Relaxed structures: P63/mmc Hf(0001) on P63/mmc Co(0001)

4 cells of Hf(0001) on 7 of Co(0001), with [2-1-10] along [5-4-10]; the film is strained by +2.5% and +2.5% in the plane and −0.9% along its normal. The learned potential PET-MAD placed the film on the substrate, for up to three pairs of terminations. DFT then relaxed up to 6 Å on each side of the interface, with the rest of the substrate held and the rest of the film rigid, and the same atoms of each slab alone.

The interface (Co42Hf20), relaxed in r2SCAN+rVV10:
62
Lattice="-1.2331 6.4075 0 -4.9325 -4.2717 0 0 0 35.84" pbc="T T F"
Co -4.933 -2.848 6.875
Co -3.699 -0.712 6.875
Co -1.233 -0.712 6.875
Co -4.933 1.424 6.875
Co -2.466 1.424 6.875
Co -3.699 3.56 6.875
Co -1.233 3.56 6.875
Co -4.933 -1.424 8.876
Co -2.466 -1.424 8.876
Co -3.699 0.712 8.876
Co -1.233 0.712 8.876
Co -4.933 2.848 8.876
Co -2.466 2.848 8.876
Co -1.233 4.984 8.876
Co -4.933 -2.848 10.877
Co -3.699 -0.712 10.877
Co -1.233 -0.712 10.877
Co -4.933 1.424 10.877
Co -2.466 1.424 10.877
Co -3.699 3.56 10.877
Co -1.233 3.56 10.877
Co -4.927 -1.431 12.839
Co -2.466 -1.414 12.84
Co -3.695 0.715 12.839
Co -4.939 2.84 12.839
Co -2.456 2.841 12.839
Co -1.239 4.981 12.838
Co -1.231 0.71 12.869
Co -3.7 3.564 14.814
Co -4.932 -2.839 14.923
Co -3.72 -0.682 14.889
Co -1.23 -0.714 14.929
Co -4.947 1.394 14.885
Co -2.47 1.425 14.923
Co -1.199 3.567 14.886
Co -2.589 -1.463 16.792
Co -4.844 2.767 16.776
Co -2.446 2.974 16.78
Co -4.974 -1.466 16.943
Co -3.636 0.706 16.942
Co -1.233 0.716 16.92
Co -1.253 5.041 16.95
Hf -4.337 -3.191 19.107
Hf -1.81 -1.019 19.11
Hf -2.423 2.112 19.109
Hf -4.914 0.011 19.16
Hf -3.059 0.365 21.597
Hf -0.598 2.496 21.598
Hf -3.679 3.569 21.587
Hf -1.218 5.709 21.597
Hf -4.294 -3.191 24.058
Hf -1.828 -1.055 24.058
Hf -4.911 0.013 24.058
Hf -2.444 2.148 24.058
Hf -3.064 0.365 26.605
Hf -0.597 2.501 26.605
Hf -3.68 3.568 26.605
Hf -1.214 5.704 26.605
Hf -4.298 -3.198 28.99
Hf -1.831 -1.062 28.99
Hf -4.914 0.006 28.99
Hf -2.448 2.141 28.99

The strained slab of P63/mmc Hf(0001) alone (Hf20), relaxed in r2SCAN+rVV10:
20
Lattice="-1.2331 6.4075 0 -4.9325 -4.2717 0 0 0 23.04" pbc="T T F"
Hf -4.293 -3.184 6.667
Hf -1.827 -1.049 6.667
Hf -4.909 0.018 6.668
Hf -2.442 2.155 6.667
Hf -3.061 0.368 8.996
Hf -0.596 2.503 8.997
Hf -3.679 3.572 8.996
Hf -1.212 5.708 8.996
Hf -4.293 -3.188 11.519
Hf -1.827 -1.052 11.519
Hf -4.91 0.016 11.519
Hf -2.443 2.152 11.519
Hf -3.063 0.368 14.066
Hf -0.596 2.504 14.066
Hf -3.679 3.571 14.066
Hf -1.213 5.707 14.066
Hf -4.297 -3.195 16.45
Hf -1.831 -1.059 16.45
Hf -4.913 0.009 16.45
Hf -2.447 2.144 16.45
